Relaxed structures: P4/mmm MnGa(001) on Fm-3m Ag(100)

5 cells of MnGa(001) on 5 of Ag(100), with [1-20] along [01-3]; the film is strained by +4.4% and +4.4% in the plane and −4.8% along its normal. The learned potential PET-MAD placed the film on the substrate, for up to three pairs of terminations. DFT then relaxed up to 6 Å on each side of the interface, with the rest of the substrate held and the rest of the film rigid, and the same atoms of each slab alone.

The interface (30 Ag, 20 Ga and 20 Mn atoms), relaxed in r2SCAN+rVV10:
70
Lattice="2.8869 5.7737 0 -5.7737 2.8869 0 0 0 38.4" pbc="T T F"
Ag -1.446 1.445 6.904
Ag -4.333 4.332 6.904
Ag -1.446 4.332 6.904
Ag 1.441 4.332 6.904
Ag -1.446 7.219 6.904
Ag -2.889 2.887 8.912
Ag -0.002 2.887 8.912
Ag -2.889 5.774 8.912
Ag -0.002 5.774 8.912
Ag 2.885 5.774 8.912
Ag -1.443 1.445 10.958
Ag -4.33 4.332 10.958
Ag -1.443 4.332 10.958
Ag 1.444 4.332 10.958
Ag -1.443 7.219 10.958
Ag -5.765 2.882 12.992
Ag -2.893 2.88 13.004
Ag 0.005 2.899 13.004
Ag -2.895 5.784 12.991
Ag -0.001 5.776 13.004
Ag -1.414 1.417 14.997
Ag -4.331 4.334 15.04
Ag -1.478 4.365 14.998
Ag 1.482 4.335 15.074
Ag -1.485 7.219 15.079
Ag -2.812 2.805 17.015
Ag -0.08 2.975 17.011
Ag 0 5.774 17.017
Ag -5.674 3.023 17.225
Ag -3.001 5.657 17.232
Mn -1.696 1.032 19.204
Mn -1.228 4.807 19.214
Mn -3.594 3.245 19.448
Mn -2.918 7.244 19.407
Mn 0.647 2.607 19.471
Ga 0.807 4.706 21.029
Ga -0.859 6.916 21.022
Ga 0.203 0.607 21.109
Ga -1.475 2.919 21.068
Ga -3.142 5.23 21.111
Mn -1.776 0.902 22.815
Mn 0.55 2.644 22.782
Mn -3.493 3.197 22.785
Mn -1.166 4.941 22.814
Mn -2.914 7.251 22.785
Ga 0.261 0.612 24.514
Ga -1.471 2.921 24.514
Ga 0.838 4.653 24.514
Ga -3.203 5.231 24.514
Ga -0.894 6.963 24.514
Mn -1.76 0.9 26.247
Mn 0.55 2.632 26.247
Mn -3.492 3.21 26.247
Mn -1.183 4.942 26.247
Mn -2.915 7.251 26.247
Ga 0.261 0.612 27.981
Ga -1.471 2.921 27.981
Ga 0.838 4.653 27.981
Ga -3.203 5.231 27.981
Ga -0.894 6.963 27.981
Mn -1.76 0.9 29.714
Mn 0.55 2.632 29.714
Mn -3.492 3.21 29.714
Mn -1.183 4.942 29.714
Mn -2.915 7.251 29.714
Ga 0.261 0.612 31.447
Ga -1.471 2.921 31.447
Ga 0.838 4.653 31.447
Ga -3.203 5.231 31.447
Ga -0.894 6.963 31.447

The strained slab of P4/mmm MnGa(001) alone (20 Ga and 20 Mn atoms), relaxed in r2SCAN+rVV10:
40
Lattice="2.8869 5.7737 0 -5.7737 2.8869 0 0 0 25.6" pbc="T T F"
Mn -1.762 0.9 6.794
Mn 0.547 2.632 6.794
Mn -3.494 3.209 6.794
Mn -1.185 4.942 6.794
Mn -2.917 7.251 6.794
Ga 0.258 0.611 8.479
Ga -1.474 2.921 8.479
Ga 0.836 4.653 8.479
Ga -3.206 5.23 8.479
Ga -0.896 6.962 8.479
Mn -1.762 0.9 10.204
Mn 0.547 2.632 10.204
Mn -3.494 3.209 10.204
Mn -1.185 4.942 10.204
Mn -2.917 7.251 10.204
Ga 0.259 0.611 11.933
Ga -1.474 2.921 11.933
Ga 0.836 4.653 11.933
Ga -3.206 5.23 11.933
Ga -0.896 6.962 11.933
Mn -1.762 0.9 13.667
Mn 0.547 2.632 13.667
Mn -3.494 3.209 13.667
Mn -1.185 4.942 13.667
Mn -2.917 7.251 13.667
Ga 0.259 0.611 15.4
Ga -1.474 2.921 15.4
Ga 0.836 4.653 15.4
Ga -3.206 5.23 15.4
Ga -0.896 6.962 15.4
Mn -1.762 0.9 17.133
Mn 0.547 2.632 17.133
Mn -3.494 3.209 17.133
Mn -1.185 4.942 17.133
Mn -2.917 7.251 17.133
Ga 0.259 0.611 18.866
Ga -1.474 2.921 18.866
Ga 0.836 4.653 18.866
Ga -3.206 5.23 18.866
Ga -0.896 6.962 18.866

The interface (30 Ag, 20 Ga and 20 Mn atoms), relaxed in r2SCAN+rVV10:
70
Lattice="2.8869 5.7737 0 -5.7737 2.8869 0 0 0 38.4" pbc="T T F"
Ag -1.446 1.445 6.889
Ag -4.333 4.332 6.889
Ag -1.446 4.332 6.889
Ag 1.441 4.332 6.889
Ag -1.446 7.219 6.889
Ag -2.889 2.887 8.897
Ag -0.002 2.887 8.897
Ag -2.889 5.774 8.897
Ag -0.002 5.774 8.897
Ag 2.885 5.774 8.897
Ag -1.443 1.445 10.943
Ag -4.33 4.332 10.943
Ag -1.443 4.332 10.943
Ag 1.444 4.332 10.943
Ag -1.443 7.219 10.943
Ag -5.765 2.889 12.975
Ag -2.885 2.884 12.99
Ag 0.003 2.892 13.002
Ag -2.891 5.779 12.974
Ag -0.001 5.774 12.983
Ag -1.448 1.411 15.006
Ag -4.316 4.32 15.032
Ag 1.487 4.338 15.041
Ag -1.456 4.372 15.01
Ag -1.471 7.219 15.055
Ag -0.024 2.919 16.948
Ag -2.834 2.841 17.028
Ag -0.002 5.752 17.088
Ag 0.03 0.083 17.188
Ag -2.933 5.731 17.214
Ga -1.862 1.029 19.294
Ga -1.3 5.004 19.313
Ga 0.459 2.716 19.431
Ga -3.661 3.314 19.397
Ga -3.041 7.321 19.386
Mn 0.117 0.685 21.093
Mn -1.601 3.008 21.089
Mn 0.702 4.766 21.097
Mn -3.297 5.322 21.096
Mn -0.999 7.04 21.106
Ga -1.877 0.993 22.827
Ga 0.432 2.719 22.813
Ga -3.618 3.302 22.818
Ga -1.304 5.024 22.826
Ga -3.038 7.338 22.821
Mn 0.14 0.7 24.555
Mn -1.593 3.009 24.555
Mn 0.717 4.741 24.555
Mn -3.325 5.319 24.555
Mn -1.015 7.051 24.555
Ga -1.881 0.988 26.288
Ga 0.428 2.72 26.288
Ga -3.613 3.298 26.288
Ga -1.304 5.03 26.288
Ga -3.036 7.34 26.288
Mn 0.14 0.7 28.021
Mn -1.593 3.009 28.021
Mn 0.717 4.741 28.021
Mn -3.325 5.319 28.021
Mn -1.015 7.051 28.021
Ga -1.881 0.988 29.755
Ga 0.428 2.72 29.755
Ga -3.613 3.298 29.755
Ga -1.304 5.03 29.755
Ga -3.036 7.34 29.755
Mn 0.14 0.7 31.488
Mn -1.593 3.009 31.488
Mn 0.717 4.741 31.488
Mn -3.325 5.319 31.488
Mn -1.015 7.051 31.488

The strained slab of P4/mmm MnGa(001) alone (20 Ga and 20 Mn atoms), relaxed in r2SCAN+rVV10:
40
Lattice="2.8869 5.7737 0 -5.7737 2.8869 0 0 0 25.6" pbc="T T F"
Ga -1.88 0.988 6.753
Ga 0.43 2.72 6.753
Ga -3.612 3.297 6.753
Ga -1.302 5.029 6.753
Ga -3.035 7.339 6.753
Mn 0.141 0.699 8.474
Mn -1.591 3.009 8.474
Mn 0.718 4.741 8.474
Mn -3.323 5.318 8.474
Mn -1.014 7.05 8.474
Ga -1.88 0.988 10.194
Ga 0.43 2.72 10.194
Ga -3.612 3.297 10.194
Ga -1.302 5.029 10.194
Ga -3.035 7.339 10.194
Mn 0.141 0.699 11.933
Mn -1.591 3.009 11.933
Mn 0.718 4.741 11.933
Mn -3.323 5.318 11.933
Mn -1.014 7.05 11.933
Ga -1.88 0.988 13.667
Ga 0.43 2.72 13.667
Ga -3.612 3.297 13.667
Ga -1.302 5.029 13.667
Ga -3.035 7.339 13.667
Mn 0.141 0.699 15.4
Mn -1.591 3.009 15.4
Mn 0.718 4.741 15.4
Mn -3.323 5.318 15.4
Mn -1.014 7.05 15.4
Ga -1.88 0.988 17.133
Ga 0.43 2.72 17.133
Ga -3.612 3.297 17.133
Ga -1.302 5.029 17.133
Ga -3.035 7.339 17.133
Mn 0.141 0.699 18.866
Mn -1.591 3.009 18.866
Mn 0.718 4.741 18.866
Mn -3.323 5.318 18.866
Mn -1.014 7.05 18.866
